Relaxed structures from a DFT study of butanal adsorbed on amorphous SiO2 with 2.1 OSiMe3 and 2.1 OH per nm²

They can include metastable forms and reference structures, such as a clean host or a free molecule. Learned potentials proposed many of the starting structures, and made any amorphous part.

A slab (C13H44O61Si32), relaxed in r2SCAN+rVV10 with the first 34 atoms held:
150
Lattice="12.0481 0 0 -0.1842 12.0409 0 0 0 35" pbc="T T F"
H 6.495 8.504 5
H 1.397 2.37 5.221
H 5.891 4.253 5.189
H 11.44 11.547 5.236
O 0.269 11.591 5.618
O 0.771 2.226 5.933
O 8.161 3.645 6.092
H 10.633 4.226 6.212
Si 6.606 3.958 6.436
Si 6.571 8.685 6.449
Si 0.771 0.764 6.654
O 7.192 10.182 6.744
H 2.94 4.14 6.884
Si 9.444 3.98 7.027
O 5.941 2.668 7.147
O 7.549 7.546 7.092
O 5.076 8.57 7.086
O 2.237 0.405 7.21
O 6.488 5.182 7.481
O 9.145 0.083 7.704
O 11.695 0.874 7.784
O 9.067 5.368 7.81
O 3.884 10.753 7.875
O 9.703 2.679 7.951
Si 7.654 6.183 7.968
Si 7.948 10.878 8
Si 3.326 0.06 8.346
Si 10.2 1.178 8.301
Si 4.285 9.267 8.312
O 8.806 9.659 8.647
O 2.967 8.441 8.835
O 6.863 11.426 9.101
O 5.329 9.28 9.562
O 2.308 11.819 9.685
Si 3.014 4.296 8.33
O 3.02 5.893 8.462
O 4.47 1.162 8.658
Si 5.363 2.513 8.662
O 4.381 3.742 8.99
O 1.8 3.602 9.153
O 7.303 6.469 9.512
Si 2.857 7.021 9.574
O 6.539 2.608 9.782
O 10.348 1.102 9.906
Si 9.181 9.472 10.219
O 1.415 6.787 10.283
O 10.656 10.028 10.493
O 11.733 3.281 10.563
O 4.137 7.032 10.583
Si 1.301 3.32 10.671
O 9.005 7.963 10.742
Si 7.093 11.494 10.704
O 9.036 3.166 10.763
Si 10.452 2.368 10.929
Si 4.982 8.393 10.919
Si 7.598 2.441 10.998
Si 7.67 7.059 10.963
Si 1.996 0.296 11.129
O 7.941 0.86 11.077
O 8.146 10.345 11.11
O 1.965 1.927 11.213
O 0.308 11.83 11.356
O 6.415 7.95 11.526
O 1.72 4.576 11.644
Si 1.188 6.117 11.749
O 5.832 11.305 11.698
Si 11.387 10.634 11.799
O 3.997 9.249 11.876
O 7.995 5.895 12.008
O 0.212 9.385 12.349
O 2.74 11.62 12.253
O 10.74 1.838 12.42
O 11.728 6.115 12.352
O 7.051 2.812 12.474
O 1.939 7.202 12.721
Si 3.362 10.288 12.942
O 10.309 11.276 12.851
Si 1.13 8.49 13.339
H 7.853 10.168 13.306
Si 5.929 11.324 13.347
Si 10.266 0.739 13.5
Si 8.523 5.711 13.531
O 9.187 4.225 13.582
Si 7.336 1.948 13.843
O 6.192 0.793 13.861
O 8.735 1.115 13.871
H 4.291 3.306 13.911
Si 11.278 6.508 13.883
O 9.697 6.817 13.858
O 2.267 9.511 13.868
O 7.122 10.381 13.897
O 4.539 10.746 13.937
H 9.894 4.103 14.224
H 4.991 4.903 14.211
O 0.075 7.826 14.383
O 7.316 5.915 14.57
C 4.54 4.032 14.69
H 4.724 7.839 14.725
O 11.159 0.834 14.833
O 11.613 5.282 14.877
H 7.324 6.721 15.131
O 7.104 2.825 15.162
H 3.6 4.338 15.156
H 10.625 9.685 15.233
H 2.743 6.641 15.564
H 1.351 11.1 15.584
H 9.159 10.555 15.675
C 4.655 7.641 15.799
H 4.533 1.071 15.91
Si 5.696 3.271 15.937
H 5.242 6.739 15.977
C 10.191 10.352 15.979
O 7.519 8.078 16.142
H 2.614 8.308 16.13
C 3.208 7.394 16.203
H 4.84 9.768 16.232
Si 11.147 11.934 16.198
H 0.945 3.029 16.269
H 9.777 3.26 16.336
C 0.918 11.631 16.435
Si 11.551 5.011 16.524
C 6.746 8.927 16.529
H 1.649 0.529 16.555
H 9.087 4.861 16.587
C 5.26 8.81 16.558
C 4.897 1.753 16.68
H 1.888 4.435 16.776
C 0.944 3.906 16.922
C 9.912 4.203 16.871
H 10.148 9.799 16.922
H 7.152 9.871 16.948
H 6.712 5.288 16.977
H 10.797 7.277 17.138
H 3.149 7.041 17.237
H 0.512 7.186 17.174
H 5.599 1.206 17.314
H 4.046 2.044 17.305
C 6.161 4.417 17.329
H 1.097 11.026 17.328
C 11.645 6.642 17.414
H 9.577 1.062 17.502
H 5.012 8.755 17.632
C 10.632 0.821 17.654
H 11.165 1.755 17.839
H 9.803 3.985 17.937
H 5.263 4.763 17.851
H 0.914 3.56 17.958
H 6.784 3.893 18.058
H 11.609 6.492 18.496
H 10.709 0.208 18.556

A slab (C13H44O61Si32), relaxed in r2SCAN+rVV10 with the first 34 atoms held:
150
Lattice="12.0481 0 0 -0.1842 12.0409 0 0 0 35" pbc="T T F"
H 6.495 8.504 5
H 1.397 2.37 5.221
H 5.891 4.253 5.189
H 11.44 11.547 5.236
O 0.269 11.591 5.618
O 0.771 2.226 5.933
O 8.161 3.645 6.092
H 10.633 4.226 6.212
Si 6.606 3.958 6.436
Si 6.571 8.685 6.449
Si 0.771 0.764 6.654
O 7.192 10.182 6.744
H 2.94 4.14 6.884
Si 9.444 3.98 7.027
O 5.941 2.668 7.147
O 7.549 7.546 7.092
O 5.076 8.57 7.086
O 2.237 0.405 7.21
O 6.488 5.182 7.481
O 9.145 0.083 7.704
O 11.695 0.874 7.784
O 9.067 5.368 7.81
O 3.884 10.753 7.875
O 9.703 2.679 7.951
Si 7.654 6.183 7.968
Si 7.948 10.878 8
Si 3.326 0.06 8.346
Si 10.2 1.178 8.301
Si 4.285 9.267 8.312
O 8.806 9.659 8.647
O 2.967 8.441 8.835
O 6.863 11.426 9.101
O 5.329 9.28 9.562
O 2.308 11.819 9.685
Si 3.018 4.297 8.331
O 3.022 5.894 8.454
O 4.472 1.163 8.66
Si 5.365 2.513 8.665
O 4.388 3.746 8.99
O 1.81 3.598 9.158
O 7.315 6.436 9.528
Si 2.845 7.017 9.571
O 6.539 2.609 9.796
O 10.339 1.094 9.907
Si 9.202 9.472 10.213
O 1.401 6.77 10.268
O 10.68 10.015 10.495
O 11.744 3.258 10.56
O 4.133 7.025 10.575
Si 1.312 3.319 10.678
O 9.006 7.962 10.717
Si 7.104 11.48 10.699
O 9.047 3.167 10.775
Si 10.461 2.356 10.932
Si 4.964 8.394 10.908
Si 7.613 2.434 10.999
Si 7.663 7.079 10.964
Si 2.001 0.294 11.135
O 7.937 0.851 11.085
O 8.177 10.354 11.104
O 1.98 1.926 11.22
O 0.309 11.838 11.362
O 6.407 7.986 11.502
O 1.708 4.58 11.647
Si 1.167 6.122 11.749
O 5.843 11.263 11.686
Si 11.398 10.629 11.807
O 3.968 9.246 11.852
O 7.957 6.012 12.124
O 2.741 11.614 12.264
O 10.716 1.846 12.435
O 11.713 6.128 12.36
O 0.231 9.402 12.377
O 7.113 2.788 12.5
O 1.94 7.217 12.684
O 10.3 11.276 12.84
Si 3.351 10.269 12.942
Si 5.946 11.231 13.328
Si 1.14 8.476 13.359
H 7.97 10.278 13.367
Si 10.291 0.731 13.519
H 4.204 2.867 13.613
H 4.994 4.444 13.578
Si 8.292 6.278 13.709
Si 7.335 1.867 13.837
O 9.72 7.053 13.794
O 7.127 10.233 13.835
O 6.227 0.697 13.852
O 8.756 1.093 13.923
Si 11.244 6.538 13.891
O 2.286 9.49 13.89
O 4.558 10.682 13.925
C 4.457 3.74 14.221
H 7.051 8.115 14.17
O 7.137 7.181 14.407
O 0.105 7.815 14.402
H 3.523 4.218 14.528
O 8.504 4.901 14.482
H 4.5 6.709 14.471
O 11.203 0.794 14.832
H 7.835 4.255 14.758
O 11.466 5.308 14.875
O 7.009 2.793 15.118
H 10.632 9.691 15.171
C 3.884 7.016 15.343
H 4.706 8.94 15.446
O 2.844 6.446 15.588
H 1.412 11.082 15.612
Si 5.481 3.257 15.698
H 9.19 10.5 15.8
H 4.505 0.999 15.942
H 0.77 2.84 15.893
C 10.251 10.309 15.986
C 4.439 8.142 16.148
Si 11.193 11.901 16.208
H 1.901 4.155 16.264
H 6.298 5.517 16.303
C 0.965 11.62 16.45
H 9.693 3.372 16.503
Si 11.634 4.923 16.484
H 5.406 7.8 16.544
H 1.677 0.529 16.561
C 4.725 1.83 16.615
C 0.966 3.677 16.568
C 5.834 4.683 16.834
H 2.546 8.884 16.798
H 10.316 9.713 16.901
H 9.239 4.984 17.047
H 3.785 2.144 17.077
C 10.022 4.225 17.099
H 0.932 6.899 17.089
C 3.52 8.656 17.24
H 4.21 10.708 17.2
H 4.908 5.043 17.289
H 11.253 7.213 17.331
H 5.383 1.465 17.407
C -0.004 6.465 17.441
H 1.147 11.03 17.352
H 9.611 1.024 17.499
H 1.097 3.282 17.579
H 6.51 4.376 17.636
C 10.665 0.782 17.656
H 11.198 1.713 17.847
C 4.087 9.895 17.92
H 3.341 7.863 17.971
H 10.114 3.901 18.139
H 5.065 9.691 18.362
H 0.095 6.241 18.507
H 10.735 0.164 18.556
H 3.429 10.252 18.714

A slab (C13H44O61Si32), relaxed in r2SCAN+rVV10 with the first 34 atoms held:
150
Lattice="12.0481 0 0 -0.1842 12.0409 0 0 0 35" pbc="T T F"
H 6.495 8.504 5
H 1.397 2.37 5.221
H 5.891 4.253 5.189
H 11.44 11.547 5.236
O 0.269 11.591 5.618
O 0.771 2.226 5.933
O 8.161 3.645 6.092
H 10.633 4.226 6.212
Si 6.606 3.958 6.436
Si 6.571 8.685 6.449
Si 0.771 0.764 6.654
O 7.192 10.182 6.744
H 2.94 4.14 6.884
Si 9.444 3.98 7.027
O 5.941 2.668 7.147
O 7.549 7.546 7.092
O 5.076 8.57 7.086
O 2.237 0.405 7.21
O 6.488 5.182 7.481
O 9.145 0.083 7.704
O 11.695 0.874 7.784
O 9.067 5.368 7.81
O 3.884 10.753 7.875
O 9.703 2.679 7.951
Si 7.654 6.183 7.968
Si 7.948 10.878 8
Si 3.326 0.06 8.346
Si 10.2 1.178 8.301
Si 4.285 9.267 8.312
O 8.806 9.659 8.647
O 2.967 8.441 8.835
O 6.863 11.426 9.101
O 5.329 9.28 9.562
O 2.308 11.819 9.685
Si 3.016 4.297 8.33
O 3.027 5.894 8.454
O 4.473 1.161 8.66
Si 5.364 2.512 8.664
O 4.382 3.741 8.992
O 1.801 3.607 9.155
O 7.318 6.456 9.523
Si 2.856 7.018 9.57
O 6.543 2.61 9.784
O 10.342 1.105 9.907
Si 9.191 9.476 10.214
O 1.411 6.777 10.27
O 10.664 10.045 10.472
O 11.741 3.269 10.572
O 4.138 7.026 10.577
Si 1.31 3.323 10.676
O 9.014 7.969 10.734
Si 7.094 11.487 10.701
O 9.04 3.169 10.795
Si 10.458 2.362 10.94
Si 4.971 8.392 10.916
Si 7.602 2.434 11
Si 7.672 7.077 10.967
Si 2.007 0.303 11.132
O 7.943 0.854 11.074
O 8.152 10.344 11.107
O 1.987 1.934 11.214
O 0.312 11.854 11.354
O 6.413 7.972 11.517
O 1.723 4.581 11.646
Si 1.181 6.121 11.743
O 5.83 11.296 11.693
O 3.966 9.259 11.84
Si 11.393 10.648 11.78
O 7.984 5.962 12.073
O 0.232 9.404 12.313
O 2.747 11.629 12.263
O 10.727 1.836 12.435
O 11.725 6.117 12.351
O 7.05 2.777 12.484
O 1.932 7.217 12.699
O 10.305 11.272 12.829
Si 3.361 10.28 12.935
H 7.86 10.14 13.198
Si 1.126 8.505 13.317
Si 5.939 11.271 13.339
Si 10.263 0.723 13.503
Si 8.416 5.953 13.646
Si 7.313 1.879 13.829
H 4.237 2.946 13.807
O 9.726 6.911 13.836
O 7.178 10.368 13.84
O 6.172 0.739 13.882
O 8.726 1.091 13.875
H 4.928 4.573 13.863
Si 11.285 6.524 13.886
O 2.265 9.514 13.869
O 4.557 10.683 13.932
O 8.895 4.471 14.074
H 6.409 6.882 14.335
O 4.703 7.174 14.266
O 0.083 7.858 14.368
C 4.479 3.783 14.468
O 7.254 6.484 14.615
H 8.305 4.022 14.7
O 11.148 0.779 14.839
H 3.532 4.168 14.856
O 11.666 5.341 14.892
O 7.082 2.799 15.142
H 2.928 7.016 15.175
C 3.96 7.425 15.191
H 10.546 9.665 15.251
H 6.118 8.988 15.505
H 9.053 10.506 15.677
Si 5.608 3.237 15.843
H 1.24 11.026 15.772
H 4.633 0.967 16.038
H 0.625 2.786 16.037
C 10.085 10.321 15.992
Si 11.026 11.909 16.234
H 3.619 9.155 16.251
H 1.895 3.942 16.445
C 4.286 8.284 16.364
Si 11.716 5.004 16.511
H 6.438 5.452 16.548
C 5.736 8.723 16.491
H 9.654 3.633 16.601
C 0.777 11.588 16.587
H 1.517 0.48 16.708
C 4.907 1.761 16.735
C 0.886 3.611 16.705
H 6.342 7.879 16.831
H 9.301 5.337 16.904
H 10.043 9.769 16.936
C 10.015 4.533 17.102
C 5.989 4.594 17.052
H 1.227 6.856 17.068
H 5.325 10.767 17.068
H 9.375 1.094 17.339
H 4.009 2.049 17.289
H 11.602 7.361 17.272
H 3.916 7.777 17.265
C 0.246 6.528 17.42
C 5.892 9.907 17.433
H 5.623 1.354 17.453
H 6.939 10.208 17.512
H 0.897 11.004 17.503
C 10.409 0.851 17.598
H 5.073 4.923 17.551
H 0.915 3.231 17.729
H 10.934 1.788 17.791
H 6.68 4.247 17.824
H 10.015 4.343 18.179
H 5.532 9.675 18.439
H 10.393 0.276 18.528
H 0.319 6.34 18.495

A slab (C13H44O61Si32), relaxed in r2SCAN+rVV10 with the first 34 atoms held:
150
Lattice="12.0481 0 0 -0.1842 12.0409 0 0 0 35" pbc="T T F"
H 6.495 8.504 5
H 1.397 2.37 5.221
H 5.891 4.253 5.189
H 11.44 11.547 5.236
O 0.269 11.591 5.618
O 0.771 2.226 5.933
O 8.161 3.645 6.092
H 10.633 4.226 6.212
Si 6.606 3.958 6.436
Si 6.571 8.685 6.449
Si 0.771 0.764 6.654
O 7.192 10.182 6.744
H 2.94 4.14 6.884
Si 9.444 3.98 7.027
O 5.941 2.668 7.147
O 7.549 7.546 7.092
O 5.076 8.57 7.086
O 2.237 0.405 7.21
O 6.488 5.182 7.481
O 9.145 0.083 7.704
O 11.695 0.874 7.784
O 9.067 5.368 7.81
O 3.884 10.753 7.875
O 9.703 2.679 7.951
Si 7.654 6.183 7.968
Si 7.948 10.878 8
Si 3.326 0.06 8.346
Si 10.2 1.178 8.301
Si 4.285 9.267 8.312
O 8.806 9.659 8.647
O 2.967 8.441 8.835
O 6.863 11.426 9.101
O 5.329 9.28 9.562
O 2.308 11.819 9.685
Si 3.016 4.297 8.33
O 3.038 5.894 8.453
O 4.474 1.159 8.659
Si 5.364 2.511 8.664
O 4.38 3.737 8.993
O 1.798 3.614 9.157
O 7.316 6.452 9.524
Si 2.861 7.018 9.568
O 6.542 2.611 9.789
O 10.338 1.101 9.907
Si 9.189 9.47 10.214
O 1.416 6.778 10.262
O 10.667 10.026 10.463
O 11.734 3.265 10.57
O 4.139 7.029 10.581
Si 1.302 3.324 10.676
O 9.008 7.964 10.737
Si 7.096 11.486 10.701
O 9.039 3.166 10.803
Si 10.455 2.355 10.942
Si 4.971 8.396 10.918
Si 7.601 2.432 11.004
Si 7.668 7.07 10.97
Si 1.997 0.302 11.128
O 7.946 0.852 11.072
O 8.151 10.341 11.108
O 1.977 1.934 11.212
O 0.302 11.85 11.338
O 6.411 7.968 11.52
O 1.703 4.582 11.649
Si 1.171 6.127 11.733
O 5.831 11.305 11.694
O 3.97 9.265 11.843
Si 11.402 10.629 11.766
O 7.977 5.953 12.075
O 11.701 6.158 12.302
O 0.254 9.395 12.296
O 2.73 11.625 12.261
O 10.73 1.82 12.434
O 7.051 2.769 12.492
O 1.931 7.202 12.704
O 10.307 11.246 12.813
Si 3.345 10.279 12.936
H 7.829 10.117 13.223
Si 1.132 8.494 13.319
Si 5.923 11.277 13.34
Si 10.264 0.693 13.488
Si 8.418 5.923 13.647
Si 7.324 1.868 13.833
O 9.713 6.902 13.837
O 6.174 0.739 13.899
O 8.726 1.056 13.859
Si 11.277 6.529 13.851
O 2.26 9.511 13.874
O 7.133 10.337 13.854
O 4.532 10.715 13.931
H 4.165 3.32 14.014
H 5.183 4.766 14.002
O 8.934 4.447 14.055
H 6.447 6.921 14.415
O 0.062 7.863 14.353
C 4.628 4.081 14.647
O 7.24 6.384 14.631
O 4.94 7.707 14.584
H 8.366 3.983 14.691
O 11.142 0.732 14.83
O 11.697 5.318 14.802
H 3.825 4.659 15.113
O 7.141 2.785 15.152
H 10.485 9.647 15.18
C 4.814 8.396 15.577
H 0.442 2.572 15.729
H 9.007 10.478 15.669
H 1.918 3.527 15.843
H 3.808 8.784 15.835
H 1.196 10.906 15.797
Si 5.739 3.317 15.929
H 4.568 1.129 15.994
C 10.044 10.277 15.954
H 6.878 8.578 16.067
Si 11 11.854 16.22
C 0.952 3.339 16.316
H 5.968 10.895 16.276
Si -0.069 4.889 16.37
C 5.906 8.759 16.528
C 0.74 11.501 16.592
H 1.5 0.383 16.69
C 4.92 1.85 16.735
H 9.795 3.792 16.728
H 1.812 6.462 16.683
H 6.793 5.385 16.758
H 10.028 9.691 16.878
H 9.708 5.51 17.119
C 5.777 10.179 17.08
C 6.302 4.528 17.22
C 10.334 4.616 17.2
C 0.87 6.27 17.204
H 0.298 7.201 17.202
H 9.358 1.08 17.29
H 4.058 2.178 17.323
H 1.139 2.941 17.317
H 5.607 1.336 17.411
H 5.806 8.046 17.363
H 4.746 10.355 17.406
H 0.838 10.94 17.525
C 10.379 0.807 17.573
H 10.924 1.729 17.78
H 5.444 4.889 17.795
H 6.999 4.061 17.921
H 7.774 10.282 17.914
H 1.104 6.019 18.242
C 6.74 10.433 18.23
H 10.446 4.381 18.261
H 10.324 0.231 18.501
H 6.652 11.455 18.602
H 6.544 9.755 19.064

A slab (C13H44O61Si32), relaxed in r2SCAN+rVV10 with the first 34 atoms held:
150
Lattice="12.0481 0 0 -0.1842 12.0409 0 0 0 35" pbc="T T F"
H 6.495 8.504 5
H 1.397 2.37 5.221
H 5.891 4.253 5.189
H 11.44 11.547 5.236
O 0.269 11.591 5.618
O 0.771 2.226 5.933
O 8.161 3.645 6.092
H 10.633 4.226 6.212
Si 6.606 3.958 6.436
Si 6.571 8.685 6.449
Si 0.771 0.764 6.654
O 7.192 10.182 6.744
H 2.94 4.14 6.884
Si 9.444 3.98 7.027
O 5.941 2.668 7.147
O 7.549 7.546 7.092
O 5.076 8.57 7.086
O 2.237 0.405 7.21
O 6.488 5.182 7.481
O 9.145 0.083 7.704
O 11.695 0.874 7.784
O 9.067 5.368 7.81
O 3.884 10.753 7.875
O 9.703 2.679 7.951
Si 7.654 6.183 7.968
Si 7.948 10.878 8
Si 3.326 0.06 8.346
Si 10.2 1.178 8.301
Si 4.285 9.267 8.312
O 8.806 9.659 8.647
O 2.967 8.441 8.835
O 6.863 11.426 9.101
O 5.329 9.28 9.562
O 2.308 11.819 9.685
Si 3.015 4.298 8.332
O 3.024 5.895 8.455
O 4.473 1.161 8.66
Si 5.366 2.513 8.667
O 4.384 3.743 8.991
O 1.804 3.611 9.165
O 7.321 6.441 9.529
Si 2.854 7.019 9.572
O 6.536 2.612 9.803
O 10.338 1.093 9.907
Si 9.205 9.472 10.209
O 1.413 6.781 10.276
O 10.685 10.027 10.453
O 11.739 3.253 10.572
O 4.142 7.024 10.574
Si 1.306 3.322 10.684
O 9.014 7.965 10.724
Si 7.103 11.475 10.701
O 9.044 3.161 10.796
Si 10.458 2.346 10.941
Si 4.969 8.395 10.911
Si 7.607 2.427 11.009
Si 7.671 7.078 10.967
Si 2.014 0.302 11.136
O 7.938 0.847 11.078
O 8.18 10.351 11.103
O 1.99 1.935 11.22
O 0.319 11.85 11.357
O 6.413 7.983 11.507
O 1.69 4.584 11.659
Si 1.162 6.131 11.748
O 5.85 11.262 11.7
O 3.963 9.246 11.847
Si 11.418 10.622 11.764
O 7.973 6 12.115
O 11.696 6.169 12.331
O 0.269 9.384 12.279
O 2.763 11.629 12.261
O 10.722 1.818 12.437
O 7.101 2.763 12.515
O 1.938 7.199 12.716
O 10.317 11.234 12.812
Si 3.359 10.275 12.942
Si 1.14 8.5 13.324
H 7.96 10.234 13.337
Si 5.95 11.215 13.346
Si 10.292 0.681 13.497
H 4.328 3.238 13.732
Si 8.314 6.204 13.707
Si 7.344 1.831 13.842
O 9.71 7.034 13.816
O 7.136 10.223 13.84
O 6.216 0.682 13.883
O 8.752 1.03 13.888
H 5.179 4.782 13.891
Si 11.251 6.58 13.869
O 2.263 9.522 13.872
O 4.564 10.657 13.935
H 6.965 7.936 14.232
C 4.632 4.012 14.442
O 8.618 4.806 14.415
O 0.069 7.889 14.362
O 7.124 7.011 14.455
H 7.963 4.164 14.733
O 11.191 0.725 14.819
H 3.725 4.479 14.831
O 11.592 5.364 14.841
O 7.103 2.76 15.142
H 2.495 6.338 15.24
H 10.495 9.674 15.24
H 0.381 2.598 15.646
H 1.842 3.573 15.676
Si 5.657 3.317 15.829
H 9.035 10.518 15.781
H 1.236 10.876 15.854
H 4.507 1.128 15.952
C 10.083 10.315 16.022
H 2.287 7.89 16.054
C 0.917 3.358 16.217
C 2.703 6.888 16.159
Si 11.056 11.886 16.241
H 3.788 6.972 16.266
Si 11.921 4.881 16.384
H 6.606 5.491 16.539
H 1.568 0.415 16.628
C 0.796 11.536 16.605
C 4.806 1.896 16.669
H 9.698 3.895 16.747
C 6.166 4.627 17.041
H 10.096 9.737 16.951
H 3.905 2.249 17.178
H 1.185 2.935 17.188
O 0.68 6.05 17.2
H 9.44 1.169 17.29
C 10.313 4.635 17.261
H 9.751 5.572 17.279
H 5.45 1.429 17.418
H 2.536 5.18 17.442
C 2.096 6.185 17.36
C 10.458 0.886 17.571
H 5.296 4.977 17.604
H 0.901 11.045 17.576
H 11.019 1.803 17.756
H 6.893 4.239 17.759
H 2.384 8.965 18.007
H 10.466 4.312 18.293
H 0.783 8.348 18.375
H 10.402 0.331 18.511
C 2.349 6.914 18.674
C 1.824 8.345 18.713
H 3.427 6.909 18.873
H 1.877 6.333 19.474
C 1.924 8.954 20.105
H 1.563 9.984 20.12
H 2.958 8.961 20.458
H 1.334 8.384 20.826

A slab (C13H44O61Si32), relaxed in r2SCAN+rVV10 with the first 34 atoms held:
150
Lattice="12.0481 0 0 -0.1842 12.0409 0 0 0 35" pbc="T T F"
H 6.495 8.504 5
H 1.397 2.37 5.221
H 5.891 4.253 5.189
H 11.44 11.547 5.236
O 0.269 11.591 5.618
O 0.771 2.226 5.933
O 8.161 3.645 6.092
H 10.633 4.226 6.212
Si 6.606 3.958 6.436
Si 6.571 8.685 6.449
Si 0.771 0.764 6.654
O 7.192 10.182 6.744
H 2.94 4.14 6.884
Si 9.444 3.98 7.027
O 5.941 2.668 7.147
O 7.549 7.546 7.092
O 5.076 8.57 7.086
O 2.237 0.405 7.21
O 6.488 5.182 7.481
O 9.145 0.083 7.704
O 11.695 0.874 7.784
O 9.067 5.368 7.81
O 3.884 10.753 7.875
O 9.703 2.679 7.951
Si 7.654 6.183 7.968
Si 7.948 10.878 8
Si 3.326 0.06 8.346
Si 10.2 1.178 8.301
Si 4.285 9.267 8.312
O 8.806 9.659 8.647
O 2.967 8.441 8.835
O 6.863 11.426 9.101
O 5.329 9.28 9.562
O 2.308 11.819 9.685
Si 3.014 4.296 8.33
O 3.022 5.892 8.449
O 4.474 1.162 8.661
Si 5.365 2.514 8.668
O 4.382 3.743 8.99
O 1.803 3.604 9.161
O 7.323 6.434 9.532
Si 2.857 7.017 9.566
O 6.53 2.62 9.81
O 10.327 1.085 9.906
Si 9.204 9.47 10.21
O 1.412 6.787 10.263
O 10.687 10.014 10.466
O 11.73 3.245 10.556
O 4.144 7.019 10.568
Si 1.297 3.313 10.676
O 9.006 7.964 10.727
Si 7.1 11.472 10.7
O 9.039 3.158 10.8
Si 10.452 2.341 10.936
Si 4.963 8.394 10.908
Si 7.598 2.431 11.018
Si 7.663 7.077 10.971
Si 2.012 0.293 11.139
O 7.918 0.85 11.084
O 8.188 10.361 11.103
O 1.979 1.929 11.221
O 0.318 11.836 11.355
O 6.409 7.991 11.5
O 1.668 4.583 11.649
Si 1.146 6.133 11.727
O 5.845 11.24 11.692
O 3.946 9.237 11.839
Si 11.423 10.607 11.775
O 7.95 6.011 12.137
O 11.67 6.197 12.279
O 0.275 9.369 12.289
O 2.754 11.615 12.268
O 10.726 1.811 12.429
O 7.106 2.77 12.531
O 1.931 7.173 12.718
O 10.337 11.224 12.836
Si 3.351 10.258 12.947
Si 1.141 8.478 13.331
H 7.971 10.261 13.328
Si 5.946 11.199 13.337
Si 10.296 0.68 13.496
Si 8.257 6.287 13.73
Si 7.343 1.811 13.842
Si 11.23 6.564 13.831
O 9.7 7.037 13.82
O 7.148 10.22 13.832
O 6.212 0.669 13.864
O 8.746 0.998 13.858
O 2.265 9.495 13.884
O 4.567 10.633 13.93
H 2.026 3.71 14.226
H 7.017 8.142 14.159
O 7.112 7.211 14.401
O 0.07 7.847 14.36
O 8.46 4.929 14.543
H 4.586 4.287 14.559
H 7.814 4.226 14.697
O 11.184 0.768 14.821
H 0.807 2.558 14.787
O 11.55 5.31 14.766
C 1.491 3.347 15.107
O 7.13 2.713 15.156
H 5.616 5.407 15.46
H 4.259 1.34 15.584
C 4.984 4.519 15.551
H 2.327 6.459 15.694
H 9.795 10.093 15.73
H 2.222 2.907 15.788
Si 0.56 4.733 15.895
H 11.541 9.895 15.873
H 4.137 4.783 16.188
Si 5.908 3.074 16.258
C 10.672 10.387 16.315
Si 11.055 0.196 16.385
C 4.81 1.592 16.491
C 1.65 6.123 16.483
H 1.449 0.349 16.728
H 8.631 0.571 16.729
H 5.384 0.71 16.786
H 1.067 6.989 16.803
H 10.494 6.499 16.901
H 9.558 2.06 16.968
H 9.416 5.129 16.973
C 9.551 0.983 17.151
O 11.765 4.122 17.161
H 8.668 8.153 17.246
C 0.562 0.675 17.277
H 4.084 1.793 17.284
H 2.261 5.796 17.328
H 7.506 6.841 17.269
H 10.542 9.981 17.323
H 0.61 1.757 17.41
C 10.046 5.775 17.593
H 7.471 4.339 17.682
C 6.764 3.523 17.842
C 8.175 7.43 17.9
H 9.529 0.821 18.232
C 11.153 4.916 18.192
H 0.59 0.208 18.265
H 7.315 2.674 18.252
H 6.04 3.853 18.592
H 11.924 5.571 18.627
C 9.195 6.54 18.599
H 7.564 7.983 18.616
H 9.826 3.371 18.898
H 9.842 7.146 19.245
C 10.669 3.961 19.264
H 8.675 5.838 19.258
H 11.473 3.279 19.543
H 10.351 4.503 20.155
